Relaxed surfaces of AlMg3Sb2P (C2221)

Miller indices refer to the conventional cell with roughly a = 18.4 Å, b = 6.2 Å, c = 6.2 Å. A slab's termination, or an adsorbate's site, needn't be the most stable one. Unless it was free, the lattice is the bulk crystal's, which may come from another functional.

A (100) slab (4 Al, 12 Mg, 4 P and 8 Sb atoms), relaxed in r2SCAN+rVV10 with the first 16 atoms held:
28
Lattice="6.2534 0 0 0 6.3073 0 0 0 32.9363" pbc="T T F"
P 4.69 1.743 11.806
P 1.563 4.565 11.806
Mg 3.127 0 13.019
Mg 3.127 3.154 13.242
Mg 0 3.154 13.458
Sb 1.657 1.492 14.957
Sb 4.596 4.816 14.957
Al 0 0 16.451
Al 3.127 3.154 16.485
Sb 4.784 1.662 17.979
Sb 1.469 4.645 17.979
Mg 3.127 0 19.478
Mg 0 0 19.694
Mg 0 3.154 19.918
P 1.563 1.411 21.131
P 4.69 4.896 21.131
Sb 1.614 1.648 8.564
Sb 4.935 5.163 8.576
Al 3.594 0.651 9.847
Mg 3.053 3.65 9.934
Mg 6.246 3.281 10.182
Mg 0.286 0.11 10.576
Mg 3.413 3.044 22.361
Mg 3.119 6.18 22.755
Mg 6.18 5.811 23.002
Al 0.468 2.503 23.089
Sb 4.74 1.506 24.372
Sb 1.808 4.298 24.36

A (100) slab (4 Al, 12 Mg, 4 P and 8 Sb atoms), relaxed in r2SCAN+rVV10 with the first 16 atoms held:
28
Lattice="6.2534 0 0 0 6.3073 0 0 0 32.7538" pbc="T T F"
Sb 4.596 1.662 11.748
Sb 1.657 4.645 11.748
Al 0 3.154 13.242
Al 3.127 0 13.276
Sb 1.469 1.492 14.77
Sb 4.784 4.816 14.77
Mg 3.127 3.154 16.269
Mg 0 3.154 16.485
Mg 0 0 16.708
P 4.69 1.743 17.921
P 1.563 4.565 17.921
Mg 3.127 0 19.134
Mg 3.127 3.154 19.357
Mg 0 3.154 19.574
Sb 1.657 1.492 21.073
Sb 4.596 4.816 21.073
Mg 0 0 7.203
P 1.455 1.471 8.66
P 4.799 4.836 8.66
Mg 3.127 3.154 9.748
Mg 3.127 0 9.788
Mg 0 3.154 9.791
Mg 0 0 10.289
Al 0 0 22.761
Al 3.127 3.154 22.751
Mg 3.127 0 23.167
Sb 4.969 1.837 24.286
Sb 1.285 4.471 24.286
